Relaxed structures from a DFT study of an adatom of F on free-standing monolayer 1T-ZrSe2

They can include metastable forms and reference structures, such as a clean host or a free molecule. Learned potentials proposed many of the starting structures, and made any amorphous part.

A slab (FSe72Zr36, charge +2, net moment 1 μB), relaxed in r2SCAN+rVV10:
109
Lattice="22.7573 0 0 -11.3786 19.7084 0 0 0 19" pbc="T T F"
Se 5.715 1.106 7.446
Se 9.481 1.107 7.397
Se 13.248 1.105 7.444
Se 7.585 4.397 7.413
Se 11.378 4.396 7.413
Se 5.68 7.685 7.423
Se 9.482 7.709 7.411
Se 13.283 7.685 7.424
Se -3.792 10.921 7.42
Se -0.004 10.92 7.419
Se 3.787 10.959 7.444
Se 15.176 10.96 7.446
Se -5.702 14.213 7.444
Se -1.898 14.206 7.398
Se 1.907 14.212 7.442
Se -3.792 17.512 7.423
Se -0.003 17.512 7.422
Se 2.02 1.139 7.521
Se 16.946 1.137 7.521
Se 3.787 4.382 7.486
Se 15.177 4.381 7.486
Se -1.898 7.603 7.488
Se 1.869 7.627 7.458
Se 17.094 7.628 7.459
Se 7.585 11.013 7.485
Se 11.378 11.013 7.486
Se 5.694 14.259 7.551
Se 13.269 14.26 7.553
Se -7.591 17.513 7.556
Se 3.796 17.513 7.553
Se -0.094 4.271 7.666
Se 19.058 4.272 7.665
Se 9.482 14.436 7.787
Se 7.617 17.493 7.86
Se 11.346 17.494 7.863
Se 20.861 0.846 8.189
Zr 7.648 -0.001 8.985
Zr 11.316 -0.001 8.984
Zr 5.731 3.327 9.027
Zr 9.483 3.321 8.981
Zr 13.235 3.326 9.026
Zr 3.828 6.603 9.012
Zr 7.598 6.6 8.967
Zr 11.367 6.6 8.967
Zr 15.136 6.601 9.012
Zr -1.897 9.841 8.993
Zr 1.901 9.852 8.997
Zr 5.701 9.878 9.01
Zr 9.482 9.875 9.02
Zr 13.263 9.877 9.01
Zr 17.062 9.852 8.998
Zr -3.786 13.114 8.979
Zr -0.009 13.114 8.978
Zr -5.66 16.378 9.002
Zr -1.899 16.389 8.953
Zr 1.863 16.378 8.999
Zr 0.022 6.586 9.066
Zr 18.941 6.587 9.068
Zr 3.783 13.109 9.06
Zr 15.179 13.11 9.063
Zr 7.605 13.158 9.132
Zr 11.359 13.158 9.134
Zr -7.364 19.705 9.1
Zr 3.571 19.705 9.098
Zr 0.513 0.016 9.214
Zr 18.451 0.011 9.214
Zr 1.967 3.364 9.165
Zr 17 3.362 9.164
Zr 5.636 16.35 9.196
Zr -9.434 16.351 9.2
Zr -1.897 3.382 9.469
Zr 9.482 16.531 9.736
Se 9.481 19.256 10.304
Se 9.482 5.495 10.542
Se 3.909 2.208 10.641
Se 7.627 2.192 10.558
Se 11.338 2.191 10.557
Se 15.055 2.207 10.64
Se 5.724 5.507 10.573
Se 13.239 5.506 10.573
Se -3.791 8.777 10.592
Se -0.003 8.777 10.591
Se 3.789 8.769 10.575
Se 7.585 8.753 10.567
Se 11.378 8.753 10.567
Se 15.174 8.768 10.575
Se -5.646 12.012 10.584
Se -1.897 12.025 10.556
Se 1.851 12.012 10.582
Se 5.636 11.99 10.634
Se 13.326 11.989 10.636
Se -3.752 15.292 10.559
Se -0.042 15.292 10.558
Se -5.571 18.579 10.625
Se -1.896 18.585 10.562
Se 1.778 18.578 10.623
Se 1.942 5.549 10.652
Se 17.02 5.548 10.652
Se 9.481 11.991 10.669
Se -7.457 15.27 10.668
Se 3.662 15.27 10.665
Se 0.188 2.241 10.791
Se 18.776 2.241 10.791
Se -1.897 5.604 10.785
Se 7.374 15.183 10.839
Se 11.588 15.182 10.842
Se -9.25 18.586 10.815
Se 5.454 18.584 10.814
F 9.479 17.143 11.603

A slab (FSe72Zr36, charge +1), relaxed in r2SCAN+rVV10:
109
Lattice="22.7573 0 0 -11.3786 19.7084 0 0 0 19" pbc="T T F"
Se 9.484 1.112 7.415
Se 7.59 4.394 7.444
Se 11.378 4.394 7.445
Se 9.484 7.701 7.444
Se -3.791 10.914 7.435
Se 0.001 10.914 7.435
Se -5.701 14.202 7.446
Se -1.895 14.197 7.403
Se 1.91 14.202 7.446
Se -3.789 17.515 7.424
Se -0.001 17.515 7.425
Se 2.022 1.145 7.515
Se 5.72 1.112 7.454
Se 13.247 1.112 7.456
Se 16.945 1.145 7.518
Se 3.793 4.381 7.506
Se 15.174 4.381 7.508
Se -1.896 7.601 7.501
Se 1.876 7.624 7.477
Se 17.091 7.624 7.478
Se 5.686 7.679 7.452
Se 13.281 7.679 7.453
Se 3.792 10.949 7.464
Se 15.174 10.949 7.464
Se 7.588 10.999 7.504
Se 11.379 10.999 7.504
Se 5.695 14.247 7.548
Se 13.272 14.247 7.548
Se -7.587 17.514 7.545
Se 3.797 17.514 7.546
Se -0.089 4.27 7.673
Se 19.055 4.27 7.674
Se 9.483 14.432 7.783
Se 7.62 17.496 7.847
Se 11.346 17.496 7.845
Se 20.862 0.852 8.185
Zr -1.895 16.382 8.949
Zr 9.484 3.32 9.016
Zr 3.831 6.603 9.035
Zr 7.599 6.599 9
Zr 11.368 6.599 9.001
Zr 15.136 6.603 9.036
Zr -1.895 9.844 9.007
Zr 1.903 9.855 9.017
Zr 5.702 9.878 9.037
Zr 9.483 9.874 9.048
Zr 13.265 9.878 9.038
Zr 17.063 9.855 9.018
Zr -3.784 13.113 8.988
Zr -0.007 13.113 8.988
Zr -5.658 16.371 8.991
Zr 1.867 16.371 8.992
Zr -3.729 19.703 8.993
Zr -0.062 19.703 8.994
Zr 5.73 3.327 9.052
Zr 13.236 3.327 9.054
Zr 0.025 6.59 9.076
Zr 18.942 6.59 9.076
Zr 3.787 13.109 9.07
Zr 15.18 13.109 9.07
Zr 7.609 13.156 9.131
Zr 11.358 13.156 9.131
Zr -7.362 19.701 9.091
Zr 3.572 19.702 9.094
Zr 0.515 0.011 9.195
Zr 18.452 0.011 9.199
Zr 1.965 3.367 9.176
Zr 17.002 3.366 9.179
Zr -9.433 16.348 9.175
Zr 5.642 16.348 9.176
Zr -1.895 3.388 9.471
Zr 9.483 16.534 9.726
Se 9.484 19.254 10.288
Se 3.902 2.193 10.646
Se 7.623 2.179 10.575
Se 11.343 2.179 10.576
Se 15.065 2.193 10.648
Se 5.721 5.501 10.599
Se 9.483 5.49 10.573
Se 13.246 5.501 10.6
Se -3.788 8.772 10.604
Se -0.003 8.772 10.604
Se 3.789 8.767 10.595
Se 7.586 8.754 10.593
Se 11.38 8.754 10.593
Se 15.178 8.767 10.596
Se -5.646 12.017 10.593
Se -1.895 12.027 10.564
Se 1.855 12.016 10.592
Se 5.643 11.999 10.644
Se 13.324 12 10.645
Se -3.753 15.297 10.554
Se -0.037 15.297 10.554
Se -5.58 18.571 10.62
Se -1.896 18.577 10.565
Se 1.789 18.571 10.621
Se 1.938 5.543 10.665
Se 17.029 5.543 10.666
Se 9.483 12.002 10.677
Se -7.462 15.279 10.657
Se 3.672 15.279 10.658
Se 0.184 2.23 10.788
Se 18.784 2.23 10.79
Se -1.895 5.599 10.795
Se 7.381 15.192 10.828
Se 11.586 15.193 10.828
Se -9.257 18.579 10.8
Se 5.466 18.578 10.803
F 9.483 17.157 11.597

A slab (FSe72Zr36, charge +1), relaxed in r2SCAN+rVV10:
109
Lattice="22.7573 0 0 -11.3786 19.7084 0 0 0 19" pbc="T T F"
Se 20.86 1.065 7.235
Se 2.023 1.17 7.185
Se 16.941 1.171 7.184
Se 0.023 4.39 7.247
Se 18.94 4.391 7.248
Se 9.483 14.09 7.177
Se 5.692 14.21 7.24
Se 13.274 14.21 7.242
Se -7.564 17.536 7.245
Se 3.77 17.537 7.242
Se 7.612 17.537 7.231
Se 11.352 17.537 7.234
Se 5.723 1.119 7.295
Se 9.481 1.116 7.31
Se 13.24 1.119 7.293
Se 3.828 4.399 7.296
Se 7.597 4.388 7.331
Se 11.365 4.388 7.33
Se 15.134 4.4 7.295
Se -1.897 7.67 7.256
Se 1.913 7.664 7.28
Se 5.704 7.655 7.309
Se 9.481 7.65 7.329
Se 13.259 7.655 7.309
Se 17.05 7.665 7.281
Se -3.795 10.949 7.267
Se 0 10.949 7.265
Se 3.801 10.934 7.276
Se 7.587 10.908 7.289
Se 11.377 10.908 7.29
Se 15.163 10.935 7.279
Se -5.684 14.233 7.254
Se -1.898 14.237 7.266
Se 1.89 14.233 7.251
Se -3.785 17.536 7.28
Se -0.01 17.536 7.278
Zr 9.481 16.207 8.647
Zr 0.187 0.11 8.652
Zr 18.776 0.109 8.651
Zr 3.861 0.001 8.844
Zr 15.101 0.002 8.842
Zr -1.898 3.293 8.766
Zr 1.931 3.345 8.846
Zr 17.032 3.345 8.845
Zr -3.786 6.582 8.819
Zr -0.008 6.582 8.817
Zr -5.683 9.859 8.836
Zr -1.897 9.86 8.833
Zr 1.89 9.859 8.833
Zr -7.572 13.141 8.815
Zr -3.788 13.137 8.832
Zr -0.004 13.137 8.83
Zr 3.779 13.141 8.81
Zr 7.55 13.08 8.836
Zr 11.413 13.079 8.837
Zr -9.476 16.421 8.763
Zr -5.684 16.412 8.817
Zr -1.897 16.418 8.834
Zr 1.889 16.413 8.813
Zr 5.681 16.423 8.76
Zr 7.604 0.001 8.868
Zr 11.358 0.001 8.867
Zr 5.706 3.296 8.894
Zr 9.481 3.292 8.906
Zr 13.255 3.297 8.892
Zr 3.801 6.587 8.868
Zr 7.59 6.568 8.906
Zr 11.373 6.569 8.905
Zr 15.162 6.587 8.868
Zr 5.679 9.839 8.864
Zr 9.481 9.835 8.888
Zr 13.285 9.839 8.865
Se 9.481 18.614 10.059
Se -0.003 2.158 10.33
Se 18.965 2.159 10.33
Se 7.611 15.347 10.323
Se 11.352 15.346 10.324
Se -9.51 18.627 10.328
Se 5.716 18.627 10.327
Se 3.784 2.186 10.413
Se 15.178 2.186 10.412
Se -1.897 5.452 10.369
Se 1.879 5.48 10.415
Se 17.083 5.48 10.415
Se -3.787 8.756 10.396
Se -0.005 8.756 10.395
Se 3.779 8.771 10.427
Se 15.184 8.77 10.428
Se -1.896 12.046 10.398
Se -5.692 12.053 10.395
Se 1.899 12.053 10.392
Se 5.678 12.06 10.407
Se 9.481 12.056 10.405
Se 13.285 12.059 10.41
Se -7.607 15.341 10.367
Se -3.8 15.328 10.395
Se 0.008 15.328 10.393
Se 3.814 15.341 10.363
Se -5.694 18.598 10.413
Se -1.897 18.598 10.428
Se 1.9 18.598 10.411
Se 7.584 2.178 10.454
Se 11.379 2.178 10.453
Se 5.677 5.482 10.454
Se 9.481 5.477 10.473
Se 13.285 5.481 10.454
Se 7.575 8.77 10.451
Se 11.388 8.769 10.451
F 9.479 18.61 11.823

A slab (FSe72Zr36, net moment 1 μB), relaxed in r2SCAN+rVV10:
109
Lattice="22.7573 0 0 -11.3786 19.7084 0 0 0 19" pbc="T T F"
Se 11.378 4.372 7.149
Se 9.474 7.67 7.149
Se 13.281 7.669 7.149
Se 9.46 1.085 7.176
Se 13.295 1.085 7.176
Se 7.54 4.355 7.198
Se 15.214 4.356 7.199
Se -1.881 7.638 7.212
Se 1.878 7.637 7.212
Se 5.669 7.654 7.174
Se 17.086 7.654 7.175
Se -0.001 10.942 7.152
Se -3.79 10.954 7.155
Se 3.787 10.954 7.154
Se 7.585 10.974 7.175
Se 11.378 11.001 7.197
Se 15.169 10.974 7.175
Se -1.906 14.24 7.153
Se 1.903 14.24 7.152
Se -5.707 14.266 7.213
Se 5.704 14.265 7.213
Se -3.828 17.519 7.214
Se -0.002 17.515 7.156
Se 3.825 17.519 7.214
Se 5.614 1.071 7.318
Se 17.14 1.071 7.318
Se 3.734 4.331 7.317
Se 19.021 4.331 7.317
Se 9.495 14.311 7.317
Se 13.259 14.311 7.316
Se -0.001 4.325 7.377
Se -7.636 17.549 7.38
Se 7.633 17.548 7.379
Se 1.706 0.987 7.769
Se 21.05 0.987 7.768
Se 11.377 17.74 7.768
Zr 11.378 0.001 8.717
Zr 9.48 3.284 8.721
Zr 13.274 3.284 8.722
Zr 7.581 6.571 8.721
Zr 11.377 6.571 8.704
Zr 15.173 6.571 8.722
Zr -5.69 9.856 8.717
Zr -1.898 9.856 8.729
Zr 1.897 9.856 8.729
Zr 5.687 9.856 8.716
Zr 9.479 9.858 8.72
Zr 13.275 9.857 8.72
Zr -3.795 13.14 8.73
Zr -0.001 13.141 8.704
Zr 3.793 13.14 8.73
Zr -1.898 16.427 8.731
Zr 1.895 16.426 8.73
Zr 7.578 -0.002 8.783
Zr 5.686 3.284 8.85
Zr 17.067 3.285 8.85
Zr -3.787 6.568 8.782
Zr -0.001 6.571 8.835
Zr 3.785 6.566 8.783
Zr -7.587 13.147 8.783
Zr 7.584 13.148 8.783
Zr 11.378 13.142 8.848
Zr -5.691 16.425 8.837
Zr 5.689 16.426 8.838
Zr 3.798 19.706 8.783
Zr 3.791 -0.002 9.02
Zr 18.964 0 9.017
Zr -1.897 3.287 9.015
Zr 1.892 3.286 9.015
Zr -9.482 16.425 9.015
Zr 9.48 16.426 9.015
Zr -0.001 0.003 9.921
Se 7.638 2.196 10.347
Se 11.377 2.191 10.286
Se 15.117 2.195 10.347
Se 5.718 5.521 10.346
Se 9.491 5.482 10.279
Se 13.263 5.482 10.279
Se 17.037 5.521 10.347
Se 11.377 8.749 10.279
Se -3.8 8.799 10.307
Se -0.001 8.822 10.327
Se 3.797 8.8 10.307
Se 7.584 8.761 10.285
Se 15.17 8.761 10.286
Se -5.661 12.022 10.308
Se 5.658 12.021 10.308
Se 9.458 11.997 10.346
Se 13.297 11.997 10.346
Se -1.886 12.052 10.286
Se 1.883 12.052 10.286
Se -3.742 15.3 10.328
Se -0.002 15.317 10.287
Se 3.738 15.3 10.328
Se -1.862 18.602 10.308
Se 1.859 18.602 10.308
Se -1.93 5.613 10.443
Se 1.927 5.614 10.444
Se -7.487 15.234 10.444
Se 7.483 15.234 10.445
Se -5.557 18.576 10.445
Se 5.554 18.575 10.445
Se 3.882 2.245 10.529
Se 18.874 2.244 10.529
Se 11.378 15.224 10.527
Se -0.002 2.612 10.732
Se -9.124 18.405 10.733
Se 9.12 18.406 10.732
F -0.003 0.007 11.851

A slab (FSe72Zr36, net moment 1 μB), relaxed in r2SCAN+rVV10:
109
Lattice="22.7573 0 0 -11.3786 19.7084 0 0 0 19" pbc="T T F"
Se 5.728 1.118 7.448
Se 9.483 1.114 7.406
Se 13.238 1.118 7.448
Se 7.592 4.401 7.429
Se 11.375 4.4 7.429
Se 5.688 7.684 7.443
Se 9.483 7.707 7.436
Se 13.279 7.685 7.442
Se -3.791 10.919 7.436
Se 0.001 10.919 7.436
Se -1.895 14.206 7.421
Se -3.785 17.512 7.438
Se -0.005 17.512 7.438
Se 2.027 1.143 7.503
Se 16.939 1.144 7.5
Se 3.798 4.385 7.491
Se 15.169 4.385 7.49
Se -1.895 7.603 7.488
Se 1.878 7.63 7.468
Se 17.089 7.631 7.467
Se 3.792 10.955 7.465
Se 7.587 11.006 7.502
Se 11.38 11.006 7.502
Se 15.175 10.955 7.465
Se -5.697 14.21 7.461
Se 1.906 14.21 7.461
Se 5.691 14.251 7.556
Se 13.275 14.252 7.557
Se -7.579 17.51 7.552
Se 3.788 17.51 7.551
Se -0.083 4.268 7.655
Se 19.05 4.268 7.654
Se 9.484 14.434 7.783
Se 7.613 17.496 7.846
Se 11.354 17.498 7.849
Se 20.863 0.854 8.155
Zr 5.741 3.315 9.039
Zr 9.484 3.306 9.002
Zr 13.226 3.315 9.039
Zr 3.835 6.596 9.024
Zr 7.601 6.589 8.993
Zr 11.366 6.59 8.993
Zr 15.132 6.595 9.024
Zr -1.895 9.839 9.003
Zr 1.903 9.85 9.015
Zr 5.703 9.875 9.034
Zr 9.483 9.87 9.041
Zr 13.264 9.875 9.034
Zr 17.064 9.851 9.015
Zr -3.781 13.116 8.997
Zr -0.009 13.116 8.997
Zr -5.648 16.384 9.018
Zr -1.896 16.395 8.981
Zr 1.858 16.384 9.018
Zr -3.724 19.706 9.006
Zr -0.066 19.706 9.006
Zr 0.027 6.579 9.061
Zr 18.94 6.58 9.06
Zr -7.573 13.113 9.077
Zr 3.782 13.112 9.077
Zr 7.607 13.16 9.135
Zr 11.36 13.159 9.135
Zr -7.349 19.703 9.093
Zr 3.559 19.703 9.093
Zr 0.526 0.019 9.2
Zr 18.441 0.018 9.194
Zr 1.98 3.359 9.159
Zr 16.988 3.359 9.157
Zr -9.424 16.356 9.185
Zr 5.632 16.356 9.183
Zr -1.895 3.376 9.443
Zr 9.483 16.54 9.721
Se 9.483 19.261 10.262
Se 3.905 2.197 10.643
Se 7.624 2.185 10.582
Se 11.343 2.185 10.582
Se 15.063 2.197 10.642
Se 5.722 5.499 10.588
Se 9.484 5.487 10.567
Se 13.245 5.498 10.588
Se -3.788 8.762 10.596
Se -0.002 8.763 10.597
Se 3.789 8.762 10.589
Se 7.588 8.753 10.587
Se 11.379 8.752 10.587
Se 15.177 8.762 10.589
Se -5.646 12.009 10.596
Se -1.895 12.016 10.571
Se 1.856 12.009 10.596
Se 5.645 11.996 10.646
Se 13.322 11.996 10.647
Se -3.753 15.288 10.577
Se -0.037 15.287 10.577
Se -5.579 18.569 10.644
Se -1.895 18.572 10.587
Se 1.789 18.569 10.644
Se 1.939 5.538 10.654
Se 17.027 5.537 10.653
Se 9.483 12 10.676
Se -7.466 15.275 10.672
Se 3.676 15.275 10.671
Se 0.183 2.233 10.78
Se 18.784 2.232 10.778
Se -1.895 5.588 10.774
Se 7.385 15.195 10.83
Se 11.581 15.195 10.831
Se -9.249 18.58 10.806
Se 5.461 18.58 10.803
F 9.481 17.167 11.594

A slab (FSe72Zr36, net moment 1 μB), relaxed in HSE06:
109
Lattice="22.7534 0 0 -11.3767 19.705 0 0 0 19" pbc="T T F"
Se 11.377 4.366 7.149
Se 9.474 7.665 7.148
Se 13.281 7.665 7.148
Se 0 10.939 7.145
Se 9.458 1.081 7.176
Se 13.296 1.081 7.176
Se 7.54 4.35 7.198
Se 15.215 4.35 7.199
Se -1.88 7.634 7.203
Se 1.881 7.634 7.203
Se 5.672 7.651 7.172
Se 17.083 7.651 7.172
Se -3.79 10.951 7.151
Se 3.791 10.951 7.151
Se 7.587 10.972 7.174
Se 11.377 10.996 7.196
Se 15.168 10.972 7.174
Se -1.905 14.235 7.15
Se 1.906 14.236 7.15
Se -5.707 14.263 7.215
Se 5.708 14.263 7.215
Se -3.828 17.513 7.216
Se 0.001 17.507 7.154
Se 3.83 17.513 7.216
Se 5.611 1.065 7.324
Se 17.143 1.065 7.325
Se 3.735 4.326 7.318
Se 19.019 4.326 7.319
Se 9.495 14.31 7.32
Se 13.26 14.31 7.32
Se 0 4.314 7.378
Se -7.635 17.546 7.388
Se 7.636 17.546 7.388
Se 1.703 0.981 7.786
Se 21.051 0.981 7.786
Se 11.377 17.746 7.789
Zr 9.481 3.281 8.719
Zr 13.274 3.281 8.719
Zr 7.582 6.57 8.718
Zr 11.377 6.569 8.699
Zr 15.172 6.57 8.718
Zr -5.687 9.853 8.712
Zr -1.897 9.855 8.718
Zr 1.898 9.855 8.718
Zr 5.688 9.853 8.711
Zr 9.48 9.855 8.716
Zr 13.274 9.855 8.716
Zr -3.793 13.138 8.726
Zr 0.001 13.14 8.697
Zr 3.794 13.138 8.726
Zr -1.896 16.424 8.729
Zr 1.897 16.424 8.729
Zr 0 19.703 8.712
Zr 5.688 3.284 8.848
Zr 17.066 3.284 8.849
Zr -3.784 6.564 8.774
Zr 0 6.571 8.819
Zr 3.785 6.564 8.773
Zr -7.584 13.144 8.782
Zr 7.585 13.144 8.782
Zr 11.377 13.139 8.844
Zr -5.689 16.422 8.839
Zr 5.69 16.422 8.84
Zr -3.8 19.7 8.783
Zr 3.801 19.7 8.784
Zr -1.893 3.286 9.018
Zr 1.894 3.286 9.018
Zr -9.478 16.422 9.022
Zr 9.479 16.422 9.022
Zr -7.586 19.702 9.032
Zr 7.587 19.702 9.032
Zr 0.001 0.011 9.936
Se 7.639 2.195 10.342
Se 11.377 2.188 10.279
Se 15.115 2.195 10.343
Se 5.718 5.522 10.339
Se 9.492 5.48 10.271
Se 13.263 5.48 10.272
Se 17.037 5.522 10.339
Se 11.377 8.746 10.271
Se -3.795 8.8 10.296
Se 0.001 8.821 10.312
Se 3.797 8.8 10.296
Se 7.584 8.759 10.278
Se 15.17 8.759 10.278
Se -5.657 12.019 10.301
Se -1.883 12.048 10.276
Se 1.884 12.048 10.276
Se 5.658 12.019 10.301
Se 9.458 11.992 10.34
Se 13.296 11.992 10.34
Se -3.737 15.295 10.323
Se 0 15.311 10.28
Se 3.739 15.295 10.324
Se -1.858 18.597 10.302
Se 1.859 18.597 10.302
Se -1.926 5.622 10.433
Se 1.928 5.622 10.432
Se -7.482 15.229 10.444
Se 7.483 15.229 10.444
Se -5.55 18.571 10.446
Se 5.551 18.571 10.446
Se 3.884 2.249 10.529
Se 18.871 2.249 10.53
Se 11.377 15.215 10.525
Se 0.001 2.631 10.736
Se -9.117 18.397 10.74
Se 9.119 18.398 10.74
F 0.001 0.023 11.855

A slab (FSe72Zr36, charge -1), relaxed in r2SCAN+rVV10:
109
Lattice="22.7573 0 0 -11.3786 19.7084 0 0 0 19" pbc="T T F"
Se 11.377 4.372 7.145
Se 9.474 7.67 7.146
Se 13.282 7.67 7.145
Se 9.461 1.083 7.177
Se 13.294 1.083 7.173
Se 7.543 4.356 7.194
Se 15.213 4.356 7.19
Se -1.878 7.64 7.214
Se 1.879 7.64 7.215
Se 5.668 7.654 7.175
Se 17.088 7.656 7.172
Se 0 10.944 7.161
Se -3.786 10.955 7.161
Se 3.786 10.954 7.16
Se 7.585 10.973 7.174
Se 11.379 10.999 7.193
Se 15.172 10.975 7.175
Se -1.904 14.239 7.163
Se 1.902 14.239 7.161
Se -5.703 14.264 7.219
Se 5.703 14.262 7.214
Se -3.825 17.517 7.22
Se -0.001 17.512 7.162
Se 3.824 17.516 7.214
Se 5.62 1.071 7.312
Se 17.136 1.071 7.305
Se 3.738 4.334 7.31
Se 19.021 4.334 7.305
Se 9.495 14.306 7.308
Se 13.263 14.307 7.311
Se 0.002 4.33 7.366
Se -7.629 17.545 7.371
Se 7.631 17.544 7.365
Se 1.705 0.985 7.757
Se 21.054 0.985 7.751
Se 11.38 17.741 7.757
Zr 11.379 -0.001 8.718
Zr 9.48 3.282 8.719
Zr 13.276 3.282 8.716
Zr 7.581 6.571 8.719
Zr 11.378 6.571 8.699
Zr 15.176 6.571 8.715
Zr -5.687 9.856 8.717
Zr -1.898 9.855 8.737
Zr 1.897 9.855 8.737
Zr 5.687 9.856 8.717
Zr 9.479 9.858 8.717
Zr 13.278 9.858 8.717
Zr -3.793 13.14 8.74
Zr 0.001 13.14 8.715
Zr 3.794 13.14 8.737
Zr -1.897 16.425 8.741
Zr 1.896 16.426 8.738
Zr 5.686 3.283 8.843
Zr 17.07 3.283 8.835
Zr -3.784 6.566 8.779
Zr 0 6.569 8.836
Zr 3.784 6.566 8.784
Zr -7.583 13.149 8.785
Zr 7.584 13.149 8.783
Zr 11.379 13.142 8.841
Zr -5.692 16.426 8.842
Zr 5.691 16.426 8.835
Zr -3.8 19.703 8.787
Zr 3.801 19.703 8.779
Zr 3.789 0 9
Zr 18.97 0 8.993
Zr -1.894 3.282 8.993
Zr 1.894 3.284 8.996
Zr -9.485 16.427 8.999
Zr 9.483 16.426 8.994
Zr 0.001 0 9.92
Se 7.637 2.198 10.343
Se 11.38 2.193 10.282
Se 15.122 2.197 10.337
Se 5.72 5.518 10.342
Se 9.493 5.482 10.273
Se 13.265 5.481 10.271
Se 17.037 5.516 10.337
Se 11.379 8.748 10.273
Se -3.801 8.795 10.307
Se 0 8.817 10.33
Se 3.801 8.796 10.308
Se 7.587 8.76 10.282
Se 15.17 8.759 10.281
Se -5.663 12.019 10.309
Se 5.663 12.021 10.308
Se 9.461 11.997 10.34
Se 13.294 11.997 10.341
Se -1.886 12.05 10.294
Se 1.887 12.051 10.293
Se -3.743 15.301 10.334
Se 0.001 15.318 10.294
Se 3.745 15.302 10.329
Se -1.861 18.605 10.311
Se 1.863 18.605 10.307
Se -1.931 5.604 10.435
Se 1.929 5.603 10.438
Se -7.493 15.237 10.441
Se 7.492 15.238 10.437
Se -5.563 18.58 10.442
Se 5.562 18.58 10.434
Se 3.879 2.242 10.517
Se 18.878 2.241 10.51
Se 11.377 15.228 10.516
Se -0.001 2.607 10.716
Se -9.124 18.407 10.72
Se 9.123 18.407 10.715
F -0.002 0.003 11.855

A slab (FSe72Zr36, charge -1), relaxed in HSE06:
109
Lattice="22.7534 0 0 -11.3767 19.705 0 0 0 19" pbc="T T F"
Se -0.003 10.94 7.145
Se 3.788 10.952 7.146
Se -1.906 14.237 7.146
Se 1.903 14.238 7.144
Se 0 17.513 7.148
Se 9.46 1.087 7.17
Se 13.294 1.088 7.175
Se 7.543 4.356 7.192
Se 11.378 4.375 7.153
Se 15.21 4.359 7.204
Se -1.883 7.635 7.21
Se 1.877 7.636 7.203
Se 5.67 7.652 7.168
Se 9.476 7.67 7.153
Se 13.28 7.67 7.16
Se 17.081 7.652 7.182
Se -3.791 10.95 7.154
Se 7.588 10.973 7.174
Se 11.378 10.998 7.205
Se 15.166 10.971 7.183
Se -5.708 14.261 7.212
Se 5.706 14.263 7.209
Se -3.828 17.515 7.206
Se 3.827 17.518 7.209
Se 5.617 1.071 7.307
Se 17.134 1.074 7.314
Se 3.735 4.332 7.305
Se 19.014 4.334 7.315
Se 9.496 14.305 7.317
Se 13.259 14.304 7.32
Se -0.002 4.325 7.368
Se -7.634 17.543 7.372
Se 7.633 17.544 7.373
Se 1.701 0.982 7.769
Se 21.051 0.985 7.768
Se 11.377 17.741 7.776
Zr 11.376 -0.001 8.708
Zr 9.478 3.281 8.716
Zr 13.273 3.282 8.723
Zr 7.579 6.571 8.715
Zr 11.376 6.57 8.709
Zr 15.173 6.571 8.729
Zr -5.687 9.855 8.718
Zr -1.898 9.854 8.723
Zr 1.896 9.854 8.717
Zr 5.685 9.855 8.705
Zr 9.477 9.857 8.722
Zr 13.275 9.857 8.729
Zr -3.793 13.138 8.724
Zr 0 13.138 8.693
Zr 3.792 13.138 8.719
Zr -1.897 16.423 8.719
Zr 1.895 16.423 8.72
Zr 5.685 3.283 8.834
Zr 17.066 3.284 8.845
Zr -3.783 6.566 8.784
Zr -0.001 6.569 8.826
Zr 3.782 6.566 8.771
Zr -7.582 13.148 8.786
Zr 7.582 13.148 8.78
Zr 11.377 13.14 8.849
Zr -5.691 16.423 8.83
Zr 5.689 16.424 8.831
Zr -3.801 19.7 8.773
Zr 3.8 19.7 8.779
Zr 3.789 0 9
Zr 18.965 0.001 9.001
Zr -1.894 3.284 9
Zr 1.893 3.284 8.996
Zr -9.482 16.424 9.007
Zr 9.48 16.424 9.005
Zr 0 0.003 9.93
Se 7.634 2.195 10.331
Se 11.374 2.188 10.277
Se 15.116 2.194 10.34
Se 5.715 5.518 10.33
Se 9.486 5.479 10.271
Se 13.261 5.479 10.279
Se 17.036 5.517 10.344
Se 11.374 8.748 10.278
Se -3.796 8.798 10.3
Se 0.001 8.819 10.311
Se 3.797 8.797 10.289
Se 7.58 8.759 10.275
Se 15.17 8.761 10.287
Se -5.656 12.021 10.301
Se 1.884 12.049 10.269
Se 5.655 12.018 10.293
Se 9.455 11.996 10.341
Se 13.295 11.998 10.345
Se -1.884 12.05 10.272
Se -3.739 15.299 10.314
Se 0 15.315 10.27
Se 3.738 15.297 10.312
Se -1.862 18.598 10.292
Se 1.858 18.597 10.294
Se -1.926 5.608 10.432
Se 1.929 5.609 10.426
Se -7.484 15.235 10.436
Se 7.484 15.233 10.434
Se -5.556 18.574 10.429
Se 5.557 18.574 10.432
Se 3.882 2.245 10.509
Se 18.872 2.243 10.515
Se 11.376 15.225 10.521
Se 0.001 2.615 10.717
Se -9.114 18.403 10.721
Se 9.116 18.404 10.72
F 0.002 0.005 11.856
